Relaxed structures from a DFT study of Ga on Si's site at the Si core of the basal 90° Shockley partial in SiC (P63mc)

They can include metastable forms and reference structures, such as a clean host or a free molecule. Learned potentials proposed many of the starting structures, and made any amorphous part.

The defect in the dipole's cell (C448GaSi447, charge -1), relaxed in r2SCAN:
896
Lattice="19.5527 -20.1928 -1.5565 17.7566 20.1928 1.5522 0 0 12.3107" pbc="T T T"
Si 8.974 -2.386 -0.185
C 8.889 -5.504 -0.064
C 17.581 -17.964 -0.012
Si 19.37 -17.342 -0.008
C 19.456 -15.448 -0.01
Si 15.938 -14.795 -0.009
Si 21.243 -14.823 -0.011
C 15.972 -12.903 -0.01
C 21.284 -12.921 -0.013
Si 14.206 -12.273 -0.011
Si 19.512 -12.287 -0.012
Si 24.853 -12.308 -0.02
C 14.205 -10.399 -0.012
C 19.521 -10.395 -0.011
C 24.865 -10.398 -0.015
Si 12.429 -9.79 -0.014
Si 17.742 -9.764 -0.011
Si 23.084 -9.754 -0.012
Si 28.433 -9.759 -0.017
C 12.411 -7.915 -0.019
C 17.72 -7.872 -0.011
C 23.076 -7.844 -0.01
C 28.442 -7.833 -0.01
Si 8.883 -7.354 -0.036
Si 14.171 -7.282 -0.012
Si 19.49 -7.239 -0.01
Si 24.859 -7.194 -0.009
Si 30.235 -7.206 -0.019
C 14.129 -5.405 -0.009
C 19.436 -5.35 -0.008
C 24.83 -5.286 -0.005
C 30.263 -5.295 -0.025
Si 10.644 -4.887 -0.02
Si 5.409 -4.813 -0.022
Si 15.874 -4.747 -0.007
Si 21.202 -4.704 -0.01
Si 32.08 -4.688 -0.012
Si 26.621 -4.609 0.028
C 10.652 -3.056 -0.01
C 5.491 -2.926 -0.019
C 15.772 -2.856 0
C 21.084 -2.81 -0.012
C 32.165 -2.784 -0.016
Si 13.988 -2.254 0.002
Si 3.79 -2.238 0.011
Si 19.267 -2.196 -0.006
Si 24.651 -2.105 0.011
Si 30.369 -2.108 -0.028
C 13.783 -0.366 0.027
C 19.051 -0.312 -0.003
C 36.013 -0.303 -0.004
C 26.568 -2.682 0.09
C 4.056 -0.345 0.072
Si 5.932 0.243 0.123
Si 11.99 0.229 0.07
Ga 27.195 0.495 0.372
Si 9.405 0.204 1.201
C 8.072 -3.028 1.362
Si 25.084 0.52 1.431
C 8.967 2.096 1.413
C 20.234 -17.979 1.534
C 22.121 -15.465 1.529
C 16.809 -15.43 1.528
Si 18.585 -14.807 1.528
Si 23.92 -14.85 1.522
C 13.326 -12.881 1.528
C 18.625 -12.911 1.527
C 23.954 -12.939 1.521
Si 16.857 -12.281 1.527
Si 22.179 -12.294 1.525
C 11.549 -10.409 1.526
C 16.86 -10.396 1.527
C 22.191 -10.394 1.526
C 27.54 -10.409 1.522
Si 9.772 -9.808 1.523
Si 15.084 -9.775 1.527
Si 20.409 -9.76 1.528
Si 25.76 -9.752 1.524
C 9.764 -7.942 1.51
C 15.063 -7.892 1.525
C 20.391 -7.861 1.529
C 25.762 -7.832 1.528
Si 11.529 -7.325 1.525
Si 16.824 -7.255 1.528
Si 22.168 -7.223 1.529
Si 27.549 -7.184 1.533
C 6.256 -5.456 1.515
C 11.508 -5.463 1.528
C 16.772 -5.37 1.531
C 22.118 -5.33 1.53
C 27.557 -5.269 1.544
Si 8.029 -4.877 1.457
Si 13.241 -4.787 1.529
Si 18.527 -4.724 1.531
Si 23.894 -4.671 1.532
Si 29.388 -4.659 1.529
C 2.89 -2.871 1.541
C 13.166 -2.896 1.541
C 18.411 -2.832 1.533
C 23.775 -2.78 1.534
C 29.466 -2.776 1.529
Si 6.373 -2.358 1.526
Si 11.396 -2.311 1.525
Si 16.61 -2.216 1.541
Si 21.941 -2.171 1.531
Si 33.115 -2.171 1.529
C 21.688 -0.292 1.529
C 33.364 -0.279 1.504
Si 19.894 0.328 1.538
Si 35.161 0.337 1.526
Si 29.917 0.384 1.547
C 14.38 2.178 1.549
C 19.723 2.221 1.541
Si 5.182 2.797 1.544
Si 10.752 2.758 1.515
Si 16.153 2.822 1.545
Si 21.472 2.862 1.538
Si 31.853 2.892 1.547
C 5.249 4.698 1.535
C 10.687 4.66 1.53
C 16.067 4.713 1.541
C 21.395 4.749 1.544
C 31.923 4.782 1.544
Si 7.056 5.309 1.508
Si 12.469 5.316 1.538
Si 17.838 5.355 1.541
Si 23.15 5.4 1.549
Si 28.423 5.456 1.547
C 7.078 7.23 1.526
C 12.443 7.227 1.54
C 17.797 7.251 1.542
C 23.118 7.283 1.546
C 28.426 7.325 1.543
Si 10.655 7.855 1.537
Si 16.013 7.87 1.542
Si 21.343 7.886 1.543
Si 26.65 7.914 1.548
C 10.658 9.772 1.541
C 16.007 9.765 1.543
C 21.328 9.765 1.542
C 26.643 9.778 1.538
Si 14.229 10.403 1.543
Si 19.558 10.396 1.543
Si 24.867 10.382 1.539
C 14.252 12.309 1.546
C 19.572 12.287 1.544
C 24.865 12.251 1.534
Si 16.04 12.931 1.546
Si 21.347 12.898 1.542
C 16.096 14.824 1.549
C 21.389 14.781 1.543
Si 17.891 15.45 1.549
Si 27.674 -2.082 1.623
C 11.154 -0.421 1.591
C 1.347 -0.316 1.552
C 16.389 -0.33 1.557
Si 3.152 0.303 1.568
Si 14.569 0.285 1.582
C 3.354 2.195 1.551
C 30.084 2.288 1.561
C 24.906 2.387 1.553
Si 26.668 2.979 1.585
C 26.662 4.852 1.579
C 18.006 17.347 1.556
Si 16.256 17.995 1.553
C 6.745 -0.522 1.758
C 28.219 -0.304 1.856
C 8.277 -0.527 2.471
Si 8.808 -2.358 2.905
Si 8.882 -7.341 3.045
C 8.878 -5.479 3.019
Si 10.617 -4.832 3.049
Si 24.677 -2.115 3.047
C 24.374 -0.241 3.02
C 30.841 -0.241 3.033
Si 7.941 2.72 2.971
C 7.954 4.642 3.026
C 17.579 -17.963 3.068
Si 19.367 -17.34 3.071
C 19.454 -15.447 3.068
Si 15.95 -14.781 3.068
Si 21.241 -14.822 3.067
C 15.978 -12.895 3.067
C 21.283 -12.92 3.064
Si 14.208 -12.278 3.068
Si 19.511 -12.287 3.066
Si 24.855 -12.31 3.058
C 14.207 -10.403 3.066
C 19.52 -10.395 3.067
C 24.867 -10.399 3.063
Si 12.432 -9.795 3.064
Si 17.742 -9.766 3.067
Si 23.084 -9.755 3.065
Si 28.433 -9.758 3.063
C 12.418 -7.925 3.059
C 17.719 -7.873 3.067
C 23.076 -7.845 3.067
C 28.442 -7.831 3.072
Si 14.173 -7.283 3.063
Si 19.489 -7.24 3.068
Si 24.858 -7.197 3.067
Si 30.235 -7.204 3.075
C 14.132 -5.406 3.064
C 19.434 -5.351 3.07
C 24.83 -5.291 3.068
C 30.264 -5.292 3.084
Si 5.409 -4.818 3.064
Si 15.874 -4.746 3.07
Si 21.2 -4.706 3.069
Si 32.087 -4.693 3.074
Si 26.62 -4.617 3.074
C 5.496 -2.94 3.073
C 10.575 -2.936 3.055
C 15.769 -2.852 3.077
C 21.078 -2.815 3.069
C 32.185 -2.8 3.081
C 26.564 -2.694 3.081
Si 3.785 -2.248 3.081
Si 13.979 -2.247 3.084
Si 19.264 -2.198 3.073
Si 30.409 -2.1 3.066
C 13.697 -0.365 3.139
C 3.974 -0.349 3.11
C 19.042 -0.314 3.071
C 36.005 -0.301 3.077
Si 5.766 0.241 3.146
Si 0.505 0.322 3.094
Si 17.246 0.311 3.084
Si 22.547 0.357 3.054
Si 32.572 0.364 3.062
C 6.069 2.132 3.067
C 11.661 2.12 3.085
C 17.068 2.205 3.081
C 22.35 2.246 3.082
C 32.716 2.259 3.079
C 27.529 2.371 3.148
Si 2.487 2.831 3.093
Si 13.453 2.783 3.089
Si 18.825 2.843 3.078
Si 24.071 2.928 3.095
Si 34.486 2.872 3.078
Si 29.274 2.994 3.093
C 13.376 4.681 3.08
C 18.74 4.731 3.08
C 24.028 4.804 3.102
C 29.3 4.852 3.083
Si 9.759 5.28 3.064
Si 15.157 5.335 3.081
Si 20.501 5.372 3.081
Si 25.782 5.445 3.105
Si 31.068 5.435 3.082
C 9.758 7.208 3.074
C 15.121 7.239 3.081
C 20.462 7.263 3.082
C 25.768 7.315 3.092
Si 7.978 7.865 3.069
Si 13.333 7.861 3.081
Si 18.683 7.878 3.081
Si 23.993 7.903 3.085
Si 29.309 7.918 3.082
C 13.332 9.767 3.082
C 18.672 9.765 3.081
C 23.982 9.771 3.079
Si 11.553 10.42 3.08
Si 16.898 10.399 3.082
Si 22.211 10.39 3.08
C 11.569 12.342 3.084
C 16.919 12.298 3.084
C 22.216 12.271 3.08
Si 18.699 12.918 3.084
Si 23.99 12.868 3.073
Si 13.366 12.953 3.083
C 18.754 14.808 3.086
C 13.412 14.851 3.085
Si 20.539 15.427 3.084
Si 15.221 15.469 3.087
C 15.33 17.366 3.09
Si 18.912 17.98 3.095
Si 11.82 0.22 3.186
Si 27.881 0.555 3.464
Si 8.339 0.214 4.293
C 8.057 -3.007 4.495
Si 29.976 0.543 4.488
C 8.795 2.082 4.502
C 20.233 -17.978 4.608
Si 22.038 -17.358 4.611
C 22.12 -15.463 4.604
C 16.806 -15.433 4.607
Si 18.584 -14.809 4.608
Si 23.919 -14.848 4.597
C 13.323 -12.888 4.607
C 18.624 -12.912 4.606
C 23.954 -12.938 4.597
Si 16.856 -12.28 4.607
Si 22.178 -12.294 4.602
C 11.55 -10.409 4.603
C 16.86 -10.396 4.607
C 22.191 -10.394 4.604
C 27.539 -10.41 4.599
Si 9.773 -9.808 4.598
Si 15.084 -9.774 4.605
Si 20.409 -9.76 4.605
Si 25.761 -9.752 4.602
C 9.765 -7.944 4.583
C 15.062 -7.89 4.604
C 20.392 -7.86 4.607
C 25.761 -7.83 4.607
Si 11.528 -7.323 4.589
Si 16.823 -7.255 4.606
Si 22.17 -7.221 4.606
Si 27.545 -7.176 4.611
C 6.257 -5.462 4.597
C 11.507 -5.457 4.581
C 16.771 -5.37 4.608
C 22.123 -5.326 4.608
C 27.535 -5.245 4.623
Si 8.02 -4.868 4.556
Si 13.248 -4.798 4.603
Si 18.526 -4.725 4.609
Si 23.903 -4.667 4.606
Si 29.339 -4.599 4.607
C 2.892 -2.865 4.621
C 13.181 -2.917 4.612
C 18.409 -2.833 4.612
C 23.803 -2.769 4.601
C 29.338 -2.628 4.605
Si 11.415 -2.364 4.625
Si 6.377 -2.299 4.609
Si 16.611 -2.216 4.616
Si 21.947 -2.171 4.603
Si 33.13 -2.172 4.609
C 1.362 -0.317 4.642
C 16.401 -0.33 4.622
C 21.679 -0.293 4.584
C 33.375 -0.281 4.614
Si 14.594 0.287 4.639
Si 19.887 0.327 4.603
Si 35.165 0.338 4.621
Si 25.109 0.385 4.6
C 3.369 2.189 4.635
C 14.396 2.181 4.622
C 19.716 2.221 4.616
C 24.954 2.286 4.631
C 30.147 2.397 4.626
Si 10.683 2.685 4.598
Si 5.202 2.783 4.628
Si 16.161 2.825 4.62
Si 21.462 2.864 4.616
Si 31.893 2.938 4.62
C 10.654 4.62 4.609
C 5.256 4.688 4.615
C 16.071 4.714 4.619
C 21.391 4.752 4.621
C 26.661 4.834 4.648
C 31.943 4.812 4.62
Si 7.064 5.295 4.588
Si 12.452 5.296 4.615
Si 17.841 5.356 4.619
Si 23.14 5.416 4.626
Si 28.424 5.445 4.63
C 7.08 7.222 4.604
C 12.435 7.216 4.617
C 17.799 7.252 4.62
C 23.112 7.292 4.624
C 28.425 7.317 4.623
Si 10.652 7.856 4.614
Si 16.014 7.871 4.619
Si 21.339 7.89 4.621
Si 26.65 7.913 4.626
C 10.658 9.773 4.618
C 16.007 9.766 4.62
C 21.326 9.768 4.619
C 26.643 9.776 4.616
Si 14.23 10.405 4.62
Si 19.557 10.396 4.62
Si 24.868 10.384 4.616
C 14.252 12.312 4.622
C 19.571 12.287 4.622
C 24.867 12.255 4.611
Si 16.04 12.931 4.623
Si 21.346 12.898 4.62
C 16.096 14.825 4.625
C 21.389 14.779 4.621
Si 17.891 15.452 4.626
C 18.006 17.35 4.633
Si 16.254 17.996 4.631
Si 27.373 -2.059 4.67
C 6.594 -0.402 4.688
Si 3.18 0.298 4.667
Si 26.669 2.969 4.668
C 11.024 -0.534 4.836
C 26.88 -0.232 4.807
C 9.482 -0.554 5.513
Si 8.974 -2.386 5.97
C 17.582 -17.964 6.144
Si 19.37 -17.342 6.148
C 19.457 -15.448 6.146
Si 15.938 -14.795 6.145
Si 21.243 -14.823 6.145
C 15.971 -12.904 6.144
C 21.284 -12.921 6.142
Si 14.205 -12.275 6.144
Si 19.512 -12.287 6.144
Si 24.853 -12.309 6.135
C 14.205 -10.4 6.143
C 19.521 -10.395 6.144
C 24.865 -10.398 6.141
Si 12.429 -9.791 6.141
Si 17.742 -9.765 6.144
Si 23.084 -9.754 6.143
Si 28.433 -9.76 6.138
C 12.411 -7.915 6.136
C 17.72 -7.872 6.145
C 23.075 -7.845 6.145
C 28.443 -7.834 6.144
Si 8.883 -7.354 6.12
Si 14.171 -7.282 6.143
Si 19.489 -7.24 6.146
Si 24.858 -7.197 6.146
Si 30.235 -7.204 6.137
C 8.889 -5.504 6.092
C 14.129 -5.405 6.146
C 19.434 -5.351 6.147
C 30.262 -5.289 6.132
Si 10.644 -4.887 6.136
Si 5.409 -4.813 6.134
Si 15.874 -4.747 6.148
Si 21.201 -4.705 6.146
Si 32.082 -4.687 6.143
C 10.652 -3.056 6.146
C 5.491 -2.926 6.136
C 21.081 -2.811 6.144
C 32.168 -2.784 6.139
Si 19.264 -2.197 6.149
Si 30.377 -2.104 6.126
C 24.227 -0.26 6.107
C 30.662 -0.216 6.088
Si 22.484 0.35 6.13
Si 32.503 0.37 6.129
C 11.688 2.121 6.141
Si 7.952 2.723 6.09
C 7.958 4.645 6.125
Si 9.759 5.284 6.144
Si 7.978 7.864 6.146
C 24.828 -5.288 6.151
Si 26.619 -4.617 6.184
C 15.772 -2.856 6.155
C 26.562 -2.687 6.243
Si 13.988 -2.254 6.158
Si 3.79 -2.238 6.166
Si 24.639 -2.114 6.168
C 13.782 -0.366 6.182
C 4.056 -0.345 6.227
C 19.046 -0.312 6.153
C 36.017 -0.303 6.154
Si 11.99 0.229 6.226
Si 0.501 0.323 6.17
Si 17.238 0.311 6.165
C 6.099 2.141 6.184
C 17.065 2.204 6.162
C 22.342 2.247 6.151
C 32.703 2.258 6.158
C 27.511 2.355 6.224
Si 13.465 2.795 6.152
Si 18.824 2.841 6.158
Si 24.065 2.933 6.153
Si 29.266 2.946 6.176
Si 34.482 2.868 6.16
C 13.381 4.688 6.155
C 18.739 4.729 6.159
C 24.025 4.804 6.158
C 29.292 4.822 6.169
Si 15.16 5.339 6.156
Si 20.501 5.372 6.16
Si 25.782 5.441 6.179
Si 31.062 5.424 6.16
C 9.759 7.211 6.151
C 15.123 7.24 6.157
C 20.461 7.262 6.16
C 25.768 7.311 6.166
Si 13.334 7.86 6.155
Si 18.683 7.878 6.159
Si 23.993 7.902 6.162
Si 29.309 7.919 6.159
C 13.334 9.765 6.157
C 18.671 9.765 6.159
C 23.983 9.771 6.157
Si 11.555 10.415 6.158
Si 16.898 10.399 6.16
Si 22.211 10.389 6.158
C 11.575 12.331 6.162
C 16.918 12.298 6.162
C 22.217 12.27 6.157
Si 13.369 12.95 6.163
Si 18.699 12.919 6.161
Si 23.991 12.865 6.152
C 13.419 14.848 6.167
C 18.754 14.809 6.164
Si 20.539 15.43 6.163
Si 15.225 15.467 6.166
C 15.339 17.364 6.17
Si 18.914 17.98 6.175
Si 5.932 0.244 6.278
Si 27.164 0.537 6.525
Si 9.405 0.204 7.356
C 8.072 -3.028 7.518
Si 8.029 -4.877 7.612
Si 25.072 0.534 7.566
C 8.967 2.096 7.568
C 20.233 -17.979 7.69
C 22.121 -15.465 7.685
C 16.808 -15.431 7.683
Si 23.92 -14.85 7.677
Si 18.584 -14.808 7.683
C 13.326 -12.881 7.684
C 18.624 -12.911 7.682
C 23.954 -12.939 7.676
Si 16.856 -12.281 7.682
Si 22.178 -12.294 7.681
C 11.549 -10.409 7.681
C 16.86 -10.397 7.682
C 22.191 -10.394 7.682
C 27.54 -10.409 7.677
Si 9.772 -9.808 7.678
Si 15.084 -9.775 7.682
Si 20.408 -9.761 7.683
Si 25.76 -9.753 7.68
C 9.764 -7.942 7.666
C 15.063 -7.892 7.68
C 20.39 -7.862 7.684
C 25.762 -7.833 7.684
Si 11.529 -7.325 7.68
Si 16.824 -7.256 7.684
Si 22.167 -7.224 7.684
Si 27.55 -7.188 7.687
C 6.256 -5.456 7.671
C 11.508 -5.463 7.684
C 16.771 -5.37 7.686
C 22.117 -5.331 7.686
C 27.559 -5.274 7.697
Si 13.241 -4.787 7.684
Si 18.526 -4.725 7.687
Si 23.892 -4.674 7.688
Si 29.385 -4.655 7.686
C 2.89 -2.871 7.697
C 13.167 -2.896 7.696
C 18.41 -2.832 7.689
C 23.77 -2.783 7.69
C 29.458 -2.761 7.687
Si 6.373 -2.358 7.681
Si 11.396 -2.311 7.681
Si 16.609 -2.216 7.696
Si 21.936 -2.173 7.687
Si 33.118 -2.172 7.684
C 11.154 -0.421 7.747
C 1.347 -0.316 7.708
C 16.387 -0.33 7.713
C 21.68 -0.292 7.684
C 33.366 -0.28 7.662
Si 3.153 0.303 7.724
Si 14.569 0.285 7.738
Si 19.888 0.328 7.694
Si 35.163 0.337 7.683
Si 29.931 0.393 7.679
C 3.354 2.195 7.707
C 14.38 2.178 7.705
C 19.722 2.221 7.696
C 30.085 2.289 7.714
C 24.907 2.389 7.705
Si 5.182 2.797 7.7
Si 10.752 2.758 7.67
Si 16.153 2.822 7.7
Si 21.469 2.864 7.695
Si 31.857 2.893 7.701
C 5.249 4.698 7.691
C 10.687 4.66 7.685
C 16.066 4.713 7.697
C 21.394 4.75 7.699
C 26.663 4.85 7.726
C 31.922 4.781 7.699
Si 7.056 5.309 7.663
Si 12.469 5.316 7.694
Si 17.838 5.355 7.697
Si 23.147 5.402 7.706
Si 28.424 5.457 7.704
C 7.078 7.23 7.681
C 12.444 7.227 7.695
C 17.797 7.251 7.698
C 23.117 7.284 7.701
C 28.425 7.324 7.698
Si 10.655 7.855 7.692
Si 16.013 7.87 7.697
Si 21.341 7.886 7.699
Si 26.65 7.916 7.702
C 10.658 9.772 7.696
C 16.007 9.765 7.698
C 21.328 9.766 7.697
C 26.644 9.778 7.692
Si 14.229 10.403 7.698
Si 19.558 10.396 7.698
Si 24.867 10.383 7.695
C 14.252 12.309 7.701
C 19.572 12.287 7.699
C 24.865 12.251 7.69
Si 16.04 12.93 7.701
Si 21.347 12.898 7.697
C 16.097 14.824 7.704
C 21.389 14.781 7.698
Si 17.892 15.45 7.705
C 18.007 17.346 7.711
Si 16.258 17.995 7.709
Si 27.661 -2.093 7.757
Si 26.661 2.991 7.756
C 6.745 -0.522 7.914
C 28.167 -0.241 7.868
C 8.277 -0.527 8.627
Si 8.808 -2.358 9.061
Si 7.941 2.72 9.127
C 17.575 -17.964 9.223
Si 19.365 -17.341 9.226
C 19.453 -15.447 9.223
Si 15.949 -14.782 9.223
Si 21.241 -14.822 9.222
C 15.978 -12.896 9.222
C 21.283 -12.92 9.22
Si 14.209 -12.276 9.223
Si 19.511 -12.287 9.222
Si 24.855 -12.31 9.213
C 14.207 -10.402 9.221
C 19.52 -10.395 9.222
C 24.867 -10.399 9.219
Si 12.432 -9.795 9.219
Si 17.741 -9.766 9.222
Si 23.084 -9.755 9.221
Si 28.433 -9.759 9.219
C 12.418 -7.925 9.214
C 17.719 -7.873 9.223
C 23.075 -7.846 9.223
C 28.443 -7.832 9.228
Si 8.882 -7.341 9.2
Si 14.173 -7.283 9.218
Si 19.489 -7.24 9.223
Si 24.858 -7.199 9.223
Si 30.235 -7.205 9.229
C 8.878 -5.479 9.175
C 14.132 -5.406 9.219
C 19.433 -5.352 9.226
C 24.829 -5.294 9.223
C 30.264 -5.291 9.237
Si 5.409 -4.818 9.22
Si 10.618 -4.832 9.204
Si 15.874 -4.746 9.225
Si 21.2 -4.706 9.225
Si 32.087 -4.695 9.229
Si 26.621 -4.624 9.223
C 5.497 -2.94 9.228
C 10.575 -2.936 9.211
C 15.769 -2.852 9.233
C 21.077 -2.815 9.226
C 32.185 -2.802 9.234
C 26.568 -2.709 9.218
Si 3.785 -2.248 9.236
Si 13.979 -2.247 9.24
Si 19.263 -2.198 9.229
Si 24.681 -2.115 9.198
Si 30.411 -2.11 9.228
C 19.04 -0.314 9.228
C 36.003 -0.301 9.234
C 24.382 -0.236 9.152
C 30.818 -0.248 9.178
Si 17.245 0.311 9.241
Si 22.547 0.358 9.203
Si 32.559 0.361 9.213
C 6.069 2.131 9.223
C 11.661 2.12 9.241
C 17.068 2.205 9.236
C 22.351 2.248 9.235
C 32.711 2.256 9.234
Si 2.487 2.831 9.249
Si 13.453 2.783 9.244
Si 18.825 2.843 9.234
Si 34.484 2.87 9.234
C 7.954 4.642 9.181
C 13.376 4.681 9.235
C 18.739 4.731 9.235
C 29.3 4.852 9.238
Si 9.759 5.28 9.22
Si 15.157 5.335 9.237
Si 20.501 5.373 9.237
Si 31.068 5.435 9.238
C 9.758 7.208 9.229
C 15.121 7.239 9.236
C 20.462 7.263 9.237
C 25.767 7.317 9.243
Si 7.978 7.864 9.224
Si 13.333 7.861 9.236
Si 18.683 7.878 9.236
Si 23.993 7.904 9.24
Si 29.309 7.918 9.238
C 13.332 9.767 9.238
C 18.672 9.765 9.237
C 23.982 9.772 9.234
Si 11.553 10.42 9.236
Si 16.899 10.399 9.237
Si 22.211 10.39 9.236
C 11.569 12.342 9.239
C 16.919 12.298 9.239
C 22.216 12.271 9.235
Si 18.699 12.918 9.239
Si 23.99 12.868 9.228
Si 13.366 12.952 9.239
C 18.754 14.808 9.242
C 13.413 14.851 9.24
Si 20.539 15.427 9.24
Si 15.222 15.468 9.242
C 15.331 17.366 9.245
C 13.697 -0.365 9.295
C 3.974 -0.349 9.266
Si 5.766 0.241 9.302
Si 11.82 0.22 9.342
Si 0.504 0.321 9.251
C 27.525 2.378 9.296
Si 24.074 2.927 9.26
Si 29.273 2.995 9.25
C 24.029 4.802 9.254
Si 25.782 5.448 9.26
Si 18.912 17.98 9.251
Si 27.864 0.556 9.576
Si 8.339 0.214 10.448
Si 29.95 0.541 10.636
C 9.765 -7.944 10.739
Si 11.528 -7.323 10.744
C 11.507 -5.458 10.737
Si 8.021 -4.868 10.711
C 8.057 -3.007 10.651
C 21.685 -0.291 10.735
Si 25.127 0.378 10.747
C 8.795 2.082 10.658
Si 7.064 5.295 10.743
C 20.232 -17.978 10.763
Si 22.037 -17.359 10.766
C 22.12 -15.464 10.759
C 16.805 -15.434 10.762
Si 18.583 -14.809 10.763
Si 23.919 -14.848 10.752
C 13.327 -12.882 10.763
C 18.624 -12.912 10.761
C 23.954 -12.938 10.752
Si 16.856 -12.281 10.762
Si 22.178 -12.294 10.758
C 11.55 -10.409 10.758
C 16.86 -10.396 10.762
C 22.191 -10.394 10.76
C 27.539 -10.41 10.754
Si 9.773 -9.809 10.753
Si 15.084 -9.774 10.76
Si 20.409 -9.76 10.761
Si 25.76 -9.752 10.758
C 15.062 -7.889 10.759
C 20.393 -7.859 10.762
C 25.761 -7.831 10.762
Si 16.824 -7.255 10.761
Si 22.17 -7.221 10.762
Si 27.544 -7.175 10.767
C 6.257 -5.462 10.752
C 16.771 -5.37 10.764
C 22.125 -5.325 10.763
C 27.534 -5.247 10.777
Si 13.248 -4.798 10.758
Si 18.526 -4.725 10.765
Si 23.905 -4.665 10.761
Si 29.338 -4.602 10.762
C 2.892 -2.865 10.777
C 13.181 -2.917 10.768
C 18.409 -2.833 10.768
C 23.808 -2.766 10.754
C 29.338 -2.635 10.756
Si 11.415 -2.364 10.781
Si 6.377 -2.299 10.764
Si 16.611 -2.216 10.772
Si 21.952 -2.169 10.758
Si 33.126 -2.173 10.766
Si 27.365 -2.062 10.812
C 6.594 -0.403 10.843
C 1.362 -0.317 10.798
C 16.402 -0.33 10.779
C 26.86 -0.277 10.846
C 33.36 -0.281 10.768
Si 3.18 0.298 10.823
Si 14.594 0.287 10.795
Si 19.891 0.328 10.757
Si 35.156 0.337 10.776
C 3.369 2.189 10.791
C 14.396 2.181 10.778
C 19.717 2.221 10.771
C 24.961 2.283 10.785
C 30.14 2.393 10.779
Si 10.683 2.685 10.754
Si 5.202 2.783 10.783
Si 16.161 2.825 10.775
Si 21.464 2.863 10.772
Si 31.887 2.935 10.776
Si 26.676 2.978 10.834
C 10.654 4.62 10.765
C 5.256 4.688 10.771
C 16.071 4.714 10.774
C 21.392 4.751 10.775
C 26.659 4.847 10.794
C 31.942 4.811 10.775
Si 12.452 5.296 10.771
Si 17.841 5.356 10.775
Si 23.143 5.414 10.782
Si 28.425 5.448 10.788
C 7.08 7.222 10.759
C 12.435 7.216 10.772
C 17.799 7.252 10.775
C 23.114 7.291 10.779
C 28.426 7.32 10.778
Si 10.653 7.856 10.769
Si 16.014 7.871 10.775
Si 21.34 7.889 10.776
Si 26.651 7.913 10.781
C 10.658 9.772 10.773
C 16.007 9.765 10.776
C 21.327 9.767 10.775
C 26.643 9.776 10.77
Si 14.23 10.405 10.775
Si 19.557 10.396 10.776
Si 24.868 10.384 10.772
C 14.252 12.311 10.777
C 19.571 12.287 10.777
C 24.867 12.256 10.767
Si 16.04 12.931 10.778
Si 21.346 12.897 10.775
C 16.096 14.825 10.781
C 21.389 14.779 10.777
Si 17.892 15.452 10.782
C 18.006 17.35 10.788
Si 16.253 17.996 10.786
C 11.024 -0.534 10.991
C 9.482 -0.555 11.668
C 30.636 -0.218 12.245
Si 7.952 2.723 12.246
C 24.233 -0.259 12.258
Si 0.499 0.323 12.324
Si 17.24 0.311 12.321
Si 22.497 0.35 12.284
Si 32.486 0.37 12.286
C 6.099 2.141 12.339
C 11.688 2.121 12.297
C 17.066 2.204 12.317
C 22.344 2.246 12.305
C 32.698 2.257 12.313
Si 13.465 2.795 12.308
Si 18.826 2.84 12.313
Si 24.072 2.925 12.311
Si 34.478 2.867 12.315
Si 29.261 2.958 12.334
C 7.958 4.645 12.281
C 13.381 4.688 12.31
C 18.74 4.729 12.314
C 24.028 4.801 12.312
C 29.305 4.837 12.324
Si 9.759 5.284 12.299
Si 15.16 5.339 12.311
Si 20.502 5.371 12.315
Si 25.786 5.439 12.336
Si 31.066 5.431 12.316
C 9.759 7.211 12.307
C 15.123 7.24 12.313
C 20.462 7.262 12.315
C 25.769 7.311 12.322
Si 7.978 7.864 12.301
Si 13.334 7.86 12.31
Si 18.684 7.877 12.315
Si 23.995 7.901 12.317
Si 29.311 7.919 12.315
C 13.334 9.765 12.313
C 18.671 9.765 12.315
C 23.983 9.77 12.312
Si 11.555 10.415 12.313
Si 16.898 10.399 12.315
Si 22.211 10.389 12.313
C 11.575 12.329 12.316
C 16.918 12.298 12.317
C 22.217 12.27 12.313
Si 13.369 12.949 12.318
Si 18.699 12.919 12.317
Si 23.991 12.865 12.308
C 13.419 14.847 12.322
C 18.754 14.809 12.319
Si 20.539 15.43 12.318
Si 15.224 15.467 12.321
C 15.337 17.365 12.325
Si 18.913 17.98 12.331
C 27.524 2.435 12.369
